Relaxed structures: P63/mmc AlTi4N3(0001) on P4/nmm ThOTe(001)

16 cells of AlTi4N3(0001) on 7 of ThOTe(001), with [11-20] along [110]; the film is strained by −0.9% and −1.9% in the plane and +1.0% along its normal. The learned potential PET-MAD placed the film on the substrate, for up to three pairs of terminations. DFT then relaxed up to 6 Å on each side of the interface, with the rest of the substrate held and the rest of the film rigid, and the same atoms of each slab alone.

The interface (16 Al, 48 N, 42 O, 42 Te, 42 Th and 64 Ti atoms), relaxed in r2SCAN+rVV10:
254
Lattice="4.1307 4.1307 0 -16.5229 12.3922 0 0 0 46.08" pbc="T T F"
Te -2.068 4.131 6.799
Te 2.063 4.131 6.799
Te -10.329 8.262 6.799
Te -6.199 8.262 6.799
Te -2.068 8.262 6.799
Te -14.46 12.392 6.799
Te -10.329 12.392 6.799
Th -0.004 2.065 8.351
Th -4.135 6.196 8.351
Th -0.004 6.196 8.351
Th -12.396 10.326 8.351
Th -8.265 10.326 8.351
Th -4.135 10.326 8.351
Th -12.396 14.457 8.351
O 0 -0.001 9.592
O -2.066 2.066 9.593
O 2.065 2.066 9.593
O -4.131 4.13 9.592
O 0 4.13 9.592
O -6.196 6.196 9.593
O -2.066 6.196 9.593
O -8.261 8.261 9.592
O -4.131 8.261 9.592
O -10.327 10.327 9.593
O -6.197 10.327 9.593
O -12.392 12.391 9.592
O -8.261 12.391 9.592
O -10.327 14.458 9.593
Th -2.068 4.132 10.86
Th 2.063 4.132 10.86
Th -10.329 8.262 10.86
Th -6.199 8.262 10.86
Th -2.068 8.262 10.86
Th -14.46 12.393 10.86
Th -10.329 12.393 10.86
Te 0 2.065 12.328
Te -8.261 6.196 12.328
Te -4.131 6.196 12.328
Te 0 6.196 12.328
Te -12.392 10.327 12.328
Te -8.261 10.327 12.328
Te -12.392 14.457 12.328
Te -2.065 4.131 14.456
Te 2.065 4.131 14.456
Te -10.327 8.261 14.456
Te -6.196 8.261 14.456
Te -2.065 8.261 14.456
Te -14.457 12.392 14.456
Te -10.327 12.392 14.456
Th 0 2.065 15.944
Th -8.261 6.196 15.944
Th -4.131 6.196 15.944
Th 0 6.196 15.944
Th -12.392 10.327 15.944
Th -8.261 10.327 15.944
Th -12.392 14.457 15.944
O 0 0 17.225
O -2.065 2.065 17.225
O 2.065 2.065 17.225
O -4.131 4.131 17.225
O 0 4.131 17.225
O -6.196 6.196 17.225
O -2.065 6.196 17.225
O -8.261 8.261 17.225
O -4.131 8.261 17.225
O -10.327 10.327 17.225
O -6.196 10.327 17.225
O -12.392 12.392 17.225
O -8.261 12.392 17.225
O -10.327 14.457 17.225
Th -2.065 4.131 18.506
Th 2.065 4.131 18.506
Th -10.327 8.261 18.506
Th -6.196 8.261 18.506
Th -2.065 8.261 18.506
Th -14.457 12.392 18.506
Th -10.327 12.392 18.506
Te 0 2.065 19.994
Te -8.261 6.196 19.994
Te -4.131 6.196 19.994
Te 0 6.196 19.994
Te -12.392 10.327 19.994
Te -8.261 10.327 19.994
Te -12.392 14.457 19.994
Te -2.065 4.131 22.122
Te 2.065 4.131 22.122
Te -10.327 8.261 22.122
Te -6.196 8.261 22.122
Te -2.065 8.261 22.122
Te -14.457 12.392 22.122
Te -10.327 12.392 22.122
Th 0.005 2.058 23.51
Th 0.014 6.195 23.528
Th -12.398 14.455 23.521
Th -8.223 6.23 23.623
Th -4.139 6.182 23.579
Th -12.383 10.34 23.559
Th -8.284 10.307 23.61
O -0.007 0.02 24.842
O -2.064 2.048 24.84
O 0.025 4.088 24.848
O -14.44 14.453 24.844
O -4.11 4.113 24.861
O -6.16 6.201 24.902
O -2.019 6.168 24.888
O -8.255 8.279 24.923
O -10.347 10.327 24.89
O -12.406 12.396 24.856
O -8.282 12.419 24.932
O -10.367 14.482 24.862
O -4.106 8.247 24.969
O -6.193 10.338 25.005
Th -1.993 4.079 26.095
Th 2.082 4.109 26.093
Th -2.018 8.183 26.142
Th -14.496 12.411 26.104
Th -10.369 12.473 26.133
Th -10.397 8.262 26.189
Th -6.115 8.31 26.221
Te 0.008 2.023 27.624
Te 0.165 6.143 27.623
Te -12.437 10.537 27.638
Te -12.481 14.473 27.633
Te -4.073 5.923 27.658
Te -7.981 6.322 27.674
Te -8.57 10.31 27.693
Ti 0.523 0.557 29.921
Ti 2.555 2.661 29.923
Ti -0.277 3.486 29.933
Ti -3.135 4.211 29.886
Ti -5.939 5.025 29.904
Ti 1.822 5.515 29.886
Ti -10.316 11.401 29.889
Ti -13.142 12.22 29.889
Ti -11.05 14.253 29.937
Ti -1.102 6.304 29.977
Ti -3.888 7.112 30.008
Ti -6.73 7.799 30
Ti -9.53 8.601 29.967
Ti -12.371 9.313 29.987
Ti -7.435 10.668 30.03
Ti -4.711 9.864 30.062
N -0.681 1.816 31.05
N 1.372 3.884 31.058
N -1.496 4.648 31.068
N -4.314 5.434 31.087
N -7.161 6.182 31.117
N 0.58 6.709 31.06
N -2.248 7.519 31.105
N -5.108 8.239 31.148
N -7.912 9.024 31.116
N -10.739 9.791 31.085
N -13.564 10.578 31.066
N -5.831 11.112 31.149
N -8.697 11.833 31.1
N -11.517 12.63 31.059
N -14.372 13.411 31.053
N -12.31 15.459 31.054
Ti 0.948 2.233 32.291
Ti -1.898 3.004 32.283
Ti -4.731 3.786 32.3
Ti 3.017 4.292 32.282
Ti 0.169 5.069 32.295
Ti -2.672 5.839 32.314
Ti -5.518 6.607 32.333
Ti -8.345 7.399 32.349
Ti -3.436 8.689 32.338
Ti -9.124 10.226 32.327
Ti -11.95 11.01 32.298
Ti -14.791 11.773 32.283
Ti -7.053 12.298 32.325
Ti -9.888 13.061 32.296
Ti -12.74 13.843 32.292
Ti -6.293 9.452 32.352
N 0.518 0.591 33.562
N 2.586 2.656 33.564
N -0.257 3.431 33.564
N -3.095 4.203 33.572
N -5.932 4.974 33.589
N 1.811 5.498 33.563
N -1.03 6.271 33.571
N -3.869 7.041 33.588
N -6.71 7.816 33.601
N -9.552 8.601 33.595
N -12.395 9.375 33.581
N -4.644 9.884 33.6
N -7.491 10.665 33.596
N -10.327 11.436 33.579
N -13.162 12.208 33.566
N -11.1 14.276 33.567
Ti -0.687 1.796 34.835
Ti 1.379 3.861 34.835
Ti -1.461 4.636 34.835
Ti -4.301 5.41 34.835
Ti -7.141 6.185 34.835
Ti 0.604 6.701 34.835
Ti -2.236 7.476 34.835
Ti -5.076 8.25 34.835
Ti -7.916 9.024 34.835
Ti -10.755 9.799 34.835
Ti -13.595 10.574 34.835
Ti -5.85 11.09 34.835
Ti -8.69 11.864 34.835
Ti -11.53 12.639 34.835
Ti -14.37 13.413 34.835
Ti -12.304 15.479 34.835
N 0.953 2.224 36.043
N -1.887 2.999 36.043
N -4.726 3.773 36.043
N 3.019 4.29 36.043
N 0.179 5.064 36.043
N -2.661 5.839 36.043
N -5.501 6.613 36.043
N -8.341 7.388 36.043
N -3.436 8.678 36.043
N -6.275 9.453 36.043
N -9.115 10.228 36.043
N -11.955 11.002 36.043
N -14.795 11.777 36.043
N -7.05 12.293 36.043
N -9.89 13.067 36.043
N -12.73 13.842 36.043
Ti 0.525 0.587 37.212
Ti 2.591 2.652 37.212
Ti -0.249 3.427 37.212
Ti -3.089 4.201 37.212
Ti -5.929 4.976 37.212
Ti 1.816 5.492 37.212
Ti -1.024 6.267 37.212
Ti -3.864 7.041 37.212
Ti -6.704 7.816 37.212
Ti -9.543 8.59 37.212
Ti -12.383 9.365 37.212
Ti -4.638 9.881 37.212
Ti -7.478 10.656 37.212
Ti -10.318 11.43 37.212
Ti -13.158 12.205 37.212
Ti -11.092 14.27 37.212
Al -0.675 1.787 39.444
Al 1.391 3.852 39.444
Al -1.449 4.627 39.444
Al -4.289 5.401 39.444
Al -7.129 6.176 39.444
Al 0.616 6.692 39.444
Al -2.224 7.467 39.444
Al -5.064 8.241 39.444
Al -7.903 9.016 39.444
Al -10.743 9.79 39.444
Al -13.583 10.565 39.444
Al -5.838 11.081 39.444
Al -8.678 11.855 39.444
Al -11.518 12.63 39.444
Al -14.358 13.405 39.444
Al -12.292 15.47 39.444

The strained slab of P63/mmc AlTi4N3(0001) alone (16 Al, 48 N and 64 Ti atoms), relaxed in r2SCAN+rVV10:
128
Lattice="4.1307 4.1307 0 -16.5229 12.3922 0 0 0 23.04" pbc="T T F"
Ti 0.816 1.247 6.792
Ti -2.024 2.022 6.792
Ti 2.881 3.313 6.792
Ti 0.041 4.087 6.792
Ti -2.799 4.862 6.792
Ti -5.639 5.636 6.792
Ti -8.479 6.411 6.792
Ti -0.733 6.927 6.792
Ti -3.573 7.702 6.792
Ti -6.413 8.476 6.792
Ti -9.253 9.251 6.792
Ti -12.093 10.025 6.792
Ti -7.188 11.316 6.792
Ti -10.028 12.091 6.792
Ti -12.867 12.865 6.792
Ti -10.802 14.931 6.792
N -0.388 2.451 7.928
N -3.228 3.226 7.928
N 1.677 4.517 7.928
N -1.163 5.291 7.928
N -4.003 6.066 7.928
N -6.842 6.84 7.928
N -9.682 7.615 7.928
N -1.937 8.131 7.928
N -4.777 8.905 7.928
N -7.617 9.68 7.928
N -10.457 10.454 7.928
N -13.297 11.229 7.928
N -8.391 12.52 7.928
N -11.231 13.294 7.928
N -14.071 14.069 7.928
N -12.006 16.134 7.928
Ti -0.816 0.813 9.148
Ti 1.25 2.879 9.148
Ti -1.59 3.653 9.148
Ti -4.43 4.428 9.148
Ti 0.475 5.718 9.148
Ti -2.365 6.493 9.148
Ti -5.205 7.268 9.148
Ti -8.044 8.042 9.148
Ti -10.884 8.816 9.148
Ti -3.139 9.333 9.148
Ti -5.979 10.107 9.148
Ti -8.819 10.882 9.148
Ti -11.659 11.656 9.148
Ti -14.499 12.431 9.148
Ti -9.593 13.722 9.148
Ti -12.433 14.496 9.148
N 0.82 1.243 10.423
N -2.02 2.017 10.423
N 2.885 3.308 10.423
N 0.046 4.083 10.423
N -2.794 4.857 10.423
N -5.634 5.632 10.423
N -8.474 6.406 10.423
N -0.729 6.923 10.423
N -3.569 7.697 10.423
N -6.409 8.472 10.423
N -9.248 9.246 10.423
N -12.088 10.021 10.423
N -7.183 11.312 10.423
N -10.023 12.086 10.423
N -12.863 12.86 10.423
N -10.797 14.926 10.423
Ti -0.385 2.447 11.672
Ti -3.225 3.222 11.672
Ti 1.68 4.513 11.672
Ti -1.16 5.287 11.672
Ti -3.999 6.062 11.672
Ti -6.839 6.836 11.672
Ti -9.679 7.611 11.672
Ti -1.934 8.127 11.672
Ti -4.774 8.902 11.672
Ti -7.614 9.676 11.672
Ti -10.454 10.451 11.672
Ti -13.294 11.225 11.672
Ti -8.388 12.516 11.672
Ti -11.228 13.29 11.672
Ti -14.068 14.065 11.672
Ti -12.003 16.13 11.672
N -0.81 0.81 12.88
N 1.255 2.876 12.88
N -1.585 3.65 12.88
N -4.425 4.425 12.88
N 0.481 5.716 12.88
N -2.359 6.49 12.88
N -5.199 7.265 12.88
N -8.039 8.039 12.88
N -10.879 8.814 12.88
N -3.134 9.33 12.88
N -5.974 10.104 12.88
N -8.814 10.879 12.88
N -11.653 11.654 12.88
N -14.493 12.428 12.88
N -9.588 13.719 12.88
N -12.428 14.493 12.88
Ti 0.827 1.238 14.048
Ti -2.013 2.013 14.048
Ti 2.892 3.304 14.048
Ti 0.052 4.078 14.048
Ti -2.787 4.853 14.048
Ti -5.627 5.627 14.048
Ti -8.467 6.402 14.048
Ti -0.722 6.918 14.048
Ti -3.562 7.693 14.048
Ti -6.402 8.467 14.048
Ti -9.242 9.242 14.048
Ti -12.082 10.016 14.048
Ti -7.176 11.307 14.048
Ti -10.016 12.082 14.048
Ti -12.856 12.856 14.048
Ti -10.791 14.921 14.048
Al -0.373 2.438 16.281
Al -3.213 3.213 16.281
Al 1.692 4.504 16.281
Al -1.148 5.278 16.281
Al -3.987 6.053 16.281
Al -6.827 6.827 16.281
Al -9.667 7.602 16.281
Al -1.922 8.118 16.281
Al -4.762 8.893 16.281
Al -7.602 9.667 16.281
Al -10.442 10.442 16.281
Al -13.282 11.216 16.281
Al -8.376 12.507 16.281
Al -11.216 13.281 16.281
Al -14.056 14.056 16.281
Al -11.991 16.121 16.281
